Relaxed structures: P21/m ZrS3(001) on I-42d CuGaS2(110)

2 cells of ZrS3(001) on 1 of CuGaS2(110), with [110] along [1-11]; the film is strained by +3.2% and +1.7% in the plane and −1.5% along its normal. The learned potential PET-MAD placed the film on the substrate, for up to three pairs of terminations. DFT then relaxed up to 6 Å on each side of the interface, with the rest of the substrate held and the rest of the film rigid, and the same atoms of each slab alone.

The interface (12 Cu, 12 Ga, 60 S and 12 Zr atoms), relaxed in r2SCAN+rVV10:
96
Lattice="6.4373 0 0 -2.0646 6.0972 0 0 0 60.48" pbc="T T F"
S 3.248 2.337 6.851
S -1.048 5.406 7.175
Ga 2.928 0.373 7.696
Cu 5.068 3.237 7.704
Cu 2.353 2.87 8.872
Ga 4.312 6.092 9.048
S 0.088 2.283 9.083
S 2.195 5.25 9.05
S 3.263 2.287 10.916
Ga -1.013 3.061 10.927
S -1.018 5.346 10.934
Cu 1.143 6.093 10.912
Cu 0 0 12.803
S 0.029 2.285 12.804
Ga 2.186 3.049 12.803
S 2.218 5.337 12.801
Ga 3.219 0 14.678
S 3.25 2.288 14.68
Cu -1.032 3.049 14.678
S -1.003 5.334 14.677
Ga 0 0 16.554
S 0.031 2.288 16.552
Cu 2.186 3.049 16.554
S 2.216 5.334 16.556
Cu 3.219 0 18.43
S 3.248 2.285 18.428
Ga -1.032 3.049 18.43
S -1.001 5.337 18.432
Cu 0 0 20.306
S 0.029 2.285 20.308
Ga 2.186 3.049 20.306
S 2.218 5.337 20.304
Ga 3.219 0 22.181
S 3.25 2.288 22.183
Cu -1.032 3.049 22.181
S -1.003 5.334 22.18
S 0.027 2.29 24.041
S 2.223 5.329 24.045
Ga 0.005 0.003 24.066
Cu 2.187 3.039 24.065
S 3.252 2.253 25.932
Ga 5.395 3.048 25.92
S -0.988 5.339 25.943
Cu 1.183 6.053 25.94
Ga 2.025 3.327 27.504
Cu 6.375 0.038 27.752
S 0.021 2.336 27.778
S 2.167 5.46 27.867
S -1.49 5.714 29.992
S 2.701 2.705 30.076
S 4.369 1.514 30.346
S 0.169 4.533 30.413
Zr 4.558 3.703 31.745
Zr 2.363 0.63 31.755
S 0.248 2.153 32.628
S 2.444 5.214 32.63
S 3.452 2.174 33.583
S -0.799 5.219 33.593
Zr 5.59 0.638 34.471
Zr 1.339 3.687 34.471
S 1.085 1.559 36.003
S -0.587 2.77 36.008
S 3.272 4.607 36.003
S 1.599 5.818 36.008
S 5.912 0.412 39.035
S 3.332 2.248 39.013
S 1.661 3.461 39.035
S -0.919 5.297 39.013
Zr 1.408 1.325 40.561
Zr 3.595 4.373 40.561
S -0.717 2.852 41.447
S 1.47 5.901 41.447
S 2.502 2.85 42.398
S -1.749 5.899 42.398
Zr 4.627 1.329 43.287
Zr 0.376 4.378 43.287
S 2.7 0.412 44.824
S 0.122 2.25 44.819
S 4.887 3.461 44.824
S 2.308 5.298 44.819
S 2.369 2.939 47.829
S -1.883 5.988 47.829
S 4.948 1.103 47.851
S 0.697 4.152 47.851
Zr 0.445 2.016 49.377
Zr 2.631 5.064 49.377
S 2.571 0.49 50.276
S 4.757 3.538 50.276
S 5.788 0.492 51.205
S 1.537 3.54 51.205
Zr 3.661 2.018 52.109
Zr -0.59 5.067 52.109
S 1.728 1.098 53.643
S 3.914 4.146 53.643
S -0.849 2.942 53.652
S 1.337 5.99 53.652

The strained slab of P21/m ZrS3(001) alone (36 S and 12 Zr atoms), relaxed in r2SCAN+rVV10:
48
Lattice="6.4373 0 0 -2.0646 6.0972 0 0 0 38.4" pbc="T T F"
S 4.297 1.563 7.485
S 2.616 2.77 7.489
S 0.046 4.612 7.485
S -1.635 5.819 7.489
Zr 2.365 0.641 9.025
Zr 4.551 3.69 9.025
S 0.239 2.166 9.911
S 2.425 5.214 9.911
S 3.458 2.165 10.862
S -0.793 5.214 10.862
Zr 5.583 0.64 11.747
Zr 1.332 3.689 11.747
S 1.078 1.561 13.279
S -0.594 2.772 13.285
S 3.265 4.61 13.279
S 1.592 5.821 13.285
S 5.905 0.415 16.311
S 3.325 2.251 16.29
S 1.654 3.463 16.311
S -0.926 5.299 16.29
Zr 1.401 1.327 17.837
Zr 3.587 4.376 17.837
S -0.724 2.854 18.724
S 1.462 5.903 18.724
S 2.495 2.852 19.675
S -1.756 5.901 19.675
Zr 4.62 1.331 20.563
Zr 0.369 4.38 20.563
S 2.693 0.414 22.101
S 0.115 2.252 22.095
S 4.88 3.463 22.101
S 2.301 5.301 22.095
S 4.941 1.106 25.127
S 2.361 2.942 25.105
S 0.69 4.154 25.127
S -1.89 5.99 25.105
Zr 0.438 2.018 26.653
Zr 2.624 5.067 26.653
S 2.564 0.492 27.552
S 4.75 3.541 27.552
S 5.781 0.494 28.482
S 1.53 3.542 28.482
Zr 3.654 2.021 29.386
Zr -0.597 5.069 29.386
S 1.721 1.1 30.92
S -0.856 2.944 30.928
S 3.907 4.149 30.92
S 1.33 5.992 30.928
